Relaxed structures from a DFT study of gaseous Fe(chd)(CO)2; name: dicarbonyl(1,3-cyclohexadiene)iron

They can include metastable forms and fragments. An ion may have rearranged or come apart. Learned potentials proposed many of the starting structures.

The neutral form of Fe(chd)(CO)2 (8 C, 1 Fe, 8 H and 2 O atoms, singlet), relaxed in ωB97X-D3(BJ):
19
pbc="F F F"
Fe -0.718 0.711 0.862
C 1.232 -1.302 0.063
C 1.196 -0.26 -1.074
C -0.1 0.537 -1.029
C -1.35 -0.163 -0.842
C -1.305 -1.12 0.197
C -0.058 -1.259 0.874
H 2.087 -1.121 0.733
H 1.372 -2.319 -0.344
H 2.047 0.434 -0.989
H 1.295 -0.748 -2.06
H -0.124 1.406 -1.698
H -2.282 0.091 -1.354
H -2.23 -1.561 0.588
H -0.063 -1.858 1.792
C -1.551 2.272 0.527
O -2.053 3.261 0.247
C 0.785 1.317 1.586
O 1.819 1.68 1.921

The cation of Fe(chd)(CO)2 (8 C, 1 Fe, 8 H and 2 O atoms, charge +1, doublet), relaxed in ωB97X-D3(BJ):
19
pbc="F F F"
Fe 0.26 -0.538 0.896
C -1.274 0.565 -0.559
C -0.472 0.045 -1.754
C 0.885 -0.408 -1.252
C 1.615 0.398 -0.401
C 0.927 1.409 0.378
C -0.457 1.405 0.392
H -2.2 1.084 -0.846
H -1.663 -0.325 0.02
H -0.326 0.828 -2.518
H -1.007 -0.783 -2.238
H 1.394 -1.235 -1.756
H 2.676 0.207 -0.214
H 1.486 2.06 1.054
H -0.984 2.067 1.085
C 0.301 -2.386 0.802
O 0.305 -3.512 0.701
C -0.507 -0.476 2.59
O -0.96 -0.406 3.622

The anion of Fe(chd)(CO)2 (8 C, 1 Fe, 8 H and 2 O atoms, charge -1, doublet), relaxed in ωB97X-D3(BJ):
19
pbc="F F F"
Fe -0.567 -1.081 -0.31
C 1.298 1.193 -0.631
C 1.27 0.891 0.886
C -0.026 0.202 1.297
C -1.26 0.566 0.687
C -1.219 0.798 -0.726
C 0.068 0.629 -1.334
H 1.365 2.29 -0.792
H 2.206 0.762 -1.088
H 2.12 0.244 1.161
H 1.405 1.834 1.458
H -0.066 -0.128 2.343
H -2.216 0.532 1.22
H -2.139 0.958 -1.298
H 0.104 0.667 -2.431
C 0.746 -2.224 -0.276
O 1.629 -2.983 -0.183
C -1.918 -2.202 -0.08
O -2.801 -2.947 0.099

The neutral form of Fe(chd)(CO) (7 C, 1 Fe, 8 H and 1 O atoms, triplet), relaxed in ωB97X-D3(BJ):
17
pbc="F F F"
Fe 1.476 0.153 -0.403
C -0.804 -0.461 1.124
C -1.145 0.83 0.328
C -0.394 0.94 -0.995
C -0.065 -0.23 -1.718
C 0.264 -1.411 -0.977
C 0.236 -1.339 0.435
H -0.452 -0.205 2.135
H -1.723 -1.058 1.265
H -2.23 0.855 0.116
H -0.937 1.723 0.937
H -0.533 1.872 -1.552
H 0.117 -0.195 -2.797
H 0.697 -2.274 -1.492
H 0.593 -2.201 1.006
C 2.244 1.173 0.869
O 2.656 1.828 1.717

The cation of Fe(chd)(CO) (7 C, 1 Fe, 8 H and 1 O atoms, charge +1, quartet), relaxed in ωB97X-D3(BJ):
17
pbc="F F F"
Fe 0.96 0.08 1.101
C -1.601 0.468 -0.043
C -0.392 0.98 -0.838
C 0.494 -0.135 -1.353
C 0.503 -1.359 -0.761
C -0.268 -1.581 0.476
C -1.175 -0.641 0.903
H -2.078 1.295 0.502
H -2.364 0.057 -0.728
H -0.702 1.633 -1.667
H 0.222 1.683 -0.208
H 1.14 0.062 -2.214
H 1.149 -2.157 -1.137
H -0.104 -2.502 1.046
H -1.761 -0.83 1.808
C 2.526 1.166 1.457
O 3.45 1.779 1.657

The anion of Fe(chd)(CO) (7 C, 1 Fe, 8 H and 1 O atoms, charge -1, quartet), relaxed in ωB97X-D3(BJ):
17
pbc="F F F"
Fe -1.046 0.94 0.647
C 0.527 -1.568 0.645
C -0.313 -1.618 -0.658
C -0.741 -0.217 -1.11
C 0.287 0.809 -1.061
C 1.058 0.854 0.115
C 0.727 -0.129 1.133
H 1.51 -2.055 0.459
H 0.039 -2.162 1.438
H -1.208 -2.249 -0.514
H 0.286 -2.115 -1.454
H -1.379 -0.208 -2.005
H 0.366 1.599 -1.818
H 1.754 1.681 0.302
H 1.29 -0.046 2.074
C -1.473 2.668 0.858
O -1.684 3.816 0.949
